Relaxed structures from a DFT study of one Ni atom on free-standing pristine monolayer 1H-MoS2, at 6% biaxial tension

They can include metastable forms and reference structures, such as a clean host or a free molecule. Learned potentials proposed many of the starting structures, and made any amorphous part.

A slab (Mo27NiS54, net moment 2 μB), relaxed in r2SCAN+rVV10:
82
Lattice="15.1323 8.7367 0 -15.1323 8.7367 0 0 0 17" pbc="T T F"
S 0.003 3.889 6.549
S -1.683 0.987 6.552
S 1.691 0.976 6.552
S -6.731 3.886 6.556
S -3.37 3.89 6.55
S 3.365 3.885 6.552
S 6.727 3.884 6.553
S -11.764 6.795 6.553
S -8.406 6.794 6.554
S -5.047 6.798 6.554
S -1.683 6.795 6.556
S 1.681 6.798 6.554
S 5.041 6.796 6.554
S 8.399 6.798 6.551
S 11.755 6.787 6.554
S -10.085 9.708 6.553
S -6.726 9.705 6.553
S -3.363 9.704 6.557
S 0 9.703 6.559
S 3.362 9.705 6.557
S 6.72 9.709 6.557
S 10.075 9.714 6.554
S -5.045 12.613 6.553
S -1.681 12.606 6.558
S 1.682 12.611 6.556
S 5.04 12.619 6.558
S 0.013 15.523 6.555
Mo 13.45 7.767 7.997
Mo 3.369 1.945 8.056
Mo 0.021 1.952 8.052
Mo -8.41 4.855 8.058
Mo -5.048 4.859 8.056
Mo -1.683 4.853 8.054
Mo 1.682 4.858 8.053
Mo 5.045 4.855 8.054
Mo 8.408 4.855 8.054
Mo -13.432 7.78 8.054
Mo -10.084 7.765 8.055
Mo -6.727 7.766 8.056
Mo -3.365 7.764 8.058
Mo 0 7.763 8.059
Mo 3.362 7.764 8.058
Mo 6.72 7.765 8.056
Mo 10.068 7.781 8.055
Mo -8.405 10.678 8.054
Mo -5.048 10.674 8.056
Mo -1.682 10.67 8.063
Mo 1.684 10.673 8.06
Mo 5.04 10.677 8.059
Mo 8.399 10.682 8.06
Mo 11.746 10.69 8.053
Mo -3.361 13.567 8.056
Mo -0.003 13.566 8.058
Mo 3.36 13.59 8.058
S -1.683 0.996 9.59
S 1.691 0.978 9.556
S -6.73 3.888 9.559
S -3.369 3.888 9.555
S 0.004 3.888 9.554
S 3.365 3.886 9.555
S 6.727 3.884 9.554
S -11.764 6.798 9.556
S -8.407 6.796 9.559
S -5.047 6.797 9.559
S -1.683 6.791 9.557
S 1.682 6.794 9.559
S 5.042 6.793 9.558
S 8.4 6.796 9.556
S 11.752 6.787 9.593
S -10.084 9.708 9.555
S -6.728 9.706 9.558
S -3.367 9.702 9.56
S 0.001 9.701 9.562
S 3.363 9.703 9.561
S 6.72 9.707 9.559
S 10.077 9.715 9.558
S -5.048 12.614 9.556
S -1.683 12.608 9.562
S 1.683 12.613 9.56
S 5.041 12.62 9.559
S 0.016 15.524 9.593
Ni 13.45 7.773 10.451

A slab (Mo27NiS54, net moment 2 μB), relaxed in r2SCAN+rVV10:
82
Lattice="15.1323 8.7367 0 -15.1323 8.7367 0 0 0 17" pbc="T T F"
S -1.667 6.787 6.55
S 1.705 6.788 6.549
S -10.063 9.697 6.55
S -6.704 9.695 6.55
S -3.344 9.697 6.55
S 3.383 9.697 6.55
S 6.743 9.696 6.55
S 10.101 9.698 6.55
S -5.025 12.606 6.55
S 5.064 12.606 6.55
S -3.345 15.514 6.55
S 3.383 15.514 6.55
S -6.709 3.873 6.552
S -3.354 3.877 6.553
S 0.019 3.887 6.554
S 3.393 3.877 6.553
S -8.389 6.784 6.551
S -5.028 6.785 6.552
S 5.067 6.785 6.552
S 8.428 6.784 6.551
S -13.418 9.688 6.554
S 0.019 9.693 6.551
S 13.457 9.688 6.554
S -8.384 12.609 6.552
S -1.662 12.604 6.552
S 1.701 12.604 6.552
S 0.019 15.508 6.553
Mo 0.02 1.93 7.996
Mo -3.363 1.943 8.054
Mo -5.031 4.846 8.057
Mo 5.07 4.846 8.057
Mo -1.684 4.852 8.054
Mo 1.723 4.852 8.054
Mo -10.07 7.755 8.053
Mo -6.707 7.756 8.052
Mo -3.345 7.759 8.052
Mo 0.019 7.753 8.053
Mo 3.384 7.759 8.052
Mo 6.746 7.756 8.052
Mo 10.109 7.755 8.053
Mo -11.73 10.68 8.054
Mo -8.382 10.665 8.052
Mo -5.025 10.666 8.052
Mo -1.663 10.664 8.052
Mo 1.702 10.664 8.052
Mo 5.063 10.666 8.052
Mo 8.421 10.665 8.052
Mo -6.704 13.578 8.052
Mo -3.347 13.574 8.052
Mo 0.019 13.571 8.057
Mo 3.385 13.574 8.052
Mo 6.742 13.578 8.052
Mo -1.66 16.467 8.054
Mo 1.698 16.467 8.054
S -3.354 3.877 9.558
S 0.02 3.892 9.592
S 3.393 3.878 9.557
S -8.389 6.784 9.553
S -5.028 6.788 9.555
S -1.667 6.789 9.554
S 1.706 6.79 9.554
S 5.067 6.788 9.555
S 8.428 6.784 9.553
S -13.414 9.686 9.592
S -10.061 9.697 9.554
S -6.704 9.696 9.554
S -3.345 9.697 9.554
S 0.019 9.694 9.553
S 3.383 9.697 9.554
S 6.743 9.696 9.554
S 10.1 9.697 9.554
S 13.453 9.685 9.591
S -8.381 12.608 9.555
S -5.026 12.606 9.554
S -1.665 12.602 9.555
S 1.703 12.602 9.555
S 5.064 12.606 9.554
S 8.42 12.608 9.555
S -3.346 15.513 9.554
S 0.019 15.507 9.558
S 3.385 15.513 9.554
Ni 0.019 1.93 10.451

A slab (Mo27NiS54, net moment 2 μB), relaxed in r2SCAN+rVV10:
82
Lattice="15.1323 8.7367 0 -15.1323 8.7367 0 0 0 17" pbc="T T F"
S -6.727 3.883 6.803
S -3.365 3.886 6.817
S -0.001 3.897 6.826
S 3.362 3.886 6.817
S 6.725 3.883 6.803
S -11.758 6.788 6.826
S -8.405 6.794 6.805
S -5.045 6.797 6.8
S -1.683 6.798 6.805
S 1.681 6.798 6.806
S 5.043 6.796 6.799
S 8.403 6.794 6.805
S 11.756 6.788 6.826
S -10.086 9.706 6.817
S -6.725 9.707 6.799
S -3.365 9.706 6.8
S -0.001 9.707 6.803
S 3.363 9.706 6.8
S 6.723 9.707 6.799
S 10.084 9.706 6.817
S -5.047 12.618 6.805
S -1.685 12.617 6.817
S 1.683 12.617 6.817
S 5.045 12.618 6.805
S -1.676 0.967 6.901
S 1.674 0.967 6.901
S -0.001 15.539 6.901
Mo -3.394 1.959 8.326
Mo 3.392 1.959 8.326
Mo -8.403 4.851 8.305
Mo -5.051 4.863 8.307
Mo -1.684 4.872 8.32
Mo 1.682 4.872 8.32
Mo 5.049 4.863 8.307
Mo 8.401 4.851 8.305
Mo -10.073 7.758 8.32
Mo -6.723 7.767 8.302
Mo -3.366 7.769 8.302
Mo -0.001 7.771 8.305
Mo 3.364 7.769 8.302
Mo 6.721 7.767 8.302
Mo 10.071 7.758 8.32
Mo -8.397 10.679 8.307
Mo -5.046 10.674 8.302
Mo -1.687 10.668 8.307
Mo 1.685 10.668 8.307
Mo 5.044 10.674 8.302
Mo 8.395 10.679 8.307
Mo -3.379 13.58 8.32
Mo -0.001 13.556 8.326
Mo 3.377 13.58 8.32
Mo -0.001 2.014 8.387
Mo -13.39 7.73 8.387
Mo 13.387 7.73 8.387
S -6.729 3.884 9.808
S -3.383 3.911 9.816
S -0.001 3.943 9.847
S 3.381 3.911 9.816
S 6.727 3.884 9.807
S -11.719 6.765 9.847
S -8.391 6.789 9.811
S -5.048 6.802 9.806
S -1.686 6.813 9.811
S 1.684 6.813 9.811
S 5.045 6.802 9.805
S 8.388 6.789 9.81
S 11.716 6.765 9.847
S -10.055 9.71 9.816
S -6.72 9.706 9.805
S -3.369 9.702 9.806
S -0.001 9.704 9.808
S 3.366 9.702 9.806
S 6.717 9.706 9.805
S 10.053 9.71 9.816
S -5.059 12.608 9.811
S -1.697 12.589 9.816
S 1.695 12.589 9.816
S 5.057 12.608 9.811
S -1.792 1.034 9.933
S 1.789 1.033 9.933
S -0.001 15.407 9.933
Ni -0.002 0 10.201

A slab (Mo27NiS54, net moment 2 μB), relaxed in r2SCAN+rVV10:
82
Lattice="15.1323 8.7367 0 -15.1323 8.7367 0 0 0 17" pbc="T T F"
S -3.29 4.041 6.939
S 8.126 6.622 6.931
S -1.569 1.067 7.021
S 3.36 3.9 6.997
S 0.07 3.999 6.979
S -11.619 6.748 6.97
S -8.326 6.73 6.99
S 11.425 6.667 6.977
S -5.005 6.801 6.998
S 4.964 6.78 6.992
S -1.639 6.873 6.994
S 1.685 6.863 6.988
S -10.058 9.646 6.998
S -6.733 9.645 6.99
S -3.353 9.719 7.002
S 3.402 9.722 6.994
S 6.767 9.685 7.003
S -13.341 9.755 7.006
S 0.024 9.765 7.002
S -8.498 12.518 6.989
S -5.153 12.521 6.996
S 1.761 12.611 6.989
S 5.12 12.589 7
S 8.483 12.551 7.003
S -1.694 12.659 7.018
S 10.252 9.584 7.054
S 0.142 15.576 7.108
Mo 0.147 2.123 8.501
Mo -3.25 2.253 8.5
Mo -8.323 4.804 8.5
Mo 5.003 4.83 8.5
Mo -4.983 4.867 8.5
Mo -1.623 4.948 8.5
Mo 1.704 4.937 8.5
Mo 9.669 7.47 8.5
Mo -9.991 7.695 8.5
Mo -6.692 7.727 8.5
Mo 6.625 7.715 8.5
Mo -13.186 7.76 8.5
Mo -3.332 7.793 8.5
Mo 0.026 7.833 8.5
Mo 3.345 7.793 8.5
Mo 12.025 8.422 8.5
Mo -8.419 10.602 8.5
Mo -5.085 10.617 8.5
Mo 8.469 10.616 8.5
Mo -11.71 10.689 8.5
Mo -1.676 10.709 8.5
Mo 1.74 10.693 8.5
Mo 5.094 10.659 8.5
Mo -6.876 13.477 8.5
Mo -3.509 13.484 8.5
Mo 0.095 13.519 8.5
Mo 3.453 13.573 8.5
Ni -0.662 17.018 8.501
S 10.251 9.584 9.946
S 0.143 15.576 9.894
S -1.569 1.067 9.98
S 3.36 3.9 10.004
S 0.07 3.999 10.022
S -11.619 6.748 10.031
S -8.326 6.73 10.01
S 11.425 6.667 10.023
S -5.005 6.801 10.002
S 4.965 6.78 10.008
S -1.64 6.873 10.007
S 1.685 6.863 10.013
S -10.058 9.646 10.002
S -6.734 9.645 10.01
S -3.353 9.719 9.999
S 3.402 9.722 10.007
S 6.768 9.685 9.998
S -13.341 9.755 9.995
S 0.025 9.765 9.999
S -8.498 12.518 10.011
S -5.153 12.521 10.004
S 1.761 12.611 10.012
S 5.12 12.589 10.001
S 8.483 12.551 9.997
S -1.694 12.659 9.983
S -3.291 4.041 10.061
S 8.126 6.621 10.069

A slab (Mo27NiS54), relaxed in r2SCAN+rVV10:
82
Lattice="15.1323 8.7367 0 -15.1323 8.7367 0 0 0 17" pbc="T T F"
S 1.65 1.446 6.665
S 3.731 15.277 6.704
S 6.704 3.895 6.932
S 3.377 4.109 6.89
S -8.227 6.701 6.904
S -10.176 9.655 6.886
S -6.729 9.678 6.935
S -3.356 3.862 6.996
S -0.052 4.016 6.954
S -5.002 6.76 6.975
S -1.695 6.824 6.985
S 8.381 6.784 6.974
S 1.66 6.875 6.974
S 5.042 6.858 6.97
S 13.417 9.645 7.032
S -3.392 9.683 6.975
S -0.027 9.719 6.997
S 3.352 9.724 6.993
S 6.752 9.684 6.984
S 10.092 9.681 6.999
S 5.136 12.508 6.955
S -5.081 12.596 6.968
S -1.74 12.591 7.034
S 1.607 12.612 7.029
S 8.462 12.566 6.98
S -3.404 15.496 7.036
S 0.015 15.532 7.265
Mo -12.47 8.363 7.732
Mo 3.349 2.199 8.327
Mo -9.896 7.631 8.346
Mo -0.057 2.065 8.4
Mo -8.431 10.666 8.392
Mo 3.435 13.461 8.404
Mo -5.022 4.827 8.491
Mo 8.367 4.832 8.457
Mo -1.701 4.896 8.489
Mo 1.678 4.946 8.459
Mo 5.04 4.916 8.45
Mo -6.685 7.73 8.459
Mo 10.034 7.736 8.5
Mo -3.371 7.758 8.488
Mo -0.021 7.793 8.494
Mo 3.353 7.8 8.485
Mo 6.722 7.766 8.485
Mo -1.74 10.639 8.5
Mo 5.077 10.637 8.488
Mo 8.424 10.647 8.497
Mo -5.086 10.651 8.459
Mo 1.659 10.673 8.505
Mo 11.762 10.66 8.508
Mo -3.447 13.539 8.513
Mo 6.796 13.543 8.468
Mo -0.129 13.504 8.615
Mo -1.807 16.428 8.624
Ni 1.047 16.148 9.079
S -11.799 6.812 9.694
S -13.413 9.705 9.691
S -10.123 9.695 9.81
S -6.784 9.696 9.934
S -8.445 12.58 9.931
S -1.673 0.988 10.002
S -3.355 3.876 9.999
S 0 3.934 9.958
S 3.362 3.981 9.96
S -8.338 6.747 9.971
S 11.606 6.735 10.042
S -5.032 6.775 9.987
S -1.695 6.816 10.001
S 1.67 6.84 9.988
S 5.038 6.82 9.981
S 8.358 6.755 9.986
S -3.426 9.68 9.988
S -0.029 9.708 10.004
S 3.362 9.714 9.995
S 6.742 9.684 10.001
S 10.082 9.682 10.006
S -1.816 12.501 10.041
S -5.13 12.569 9.982
S 1.694 12.603 10.001
S 5.087 12.586 9.962
S 8.439 12.587 9.994
S -0.457 15.26 10.335
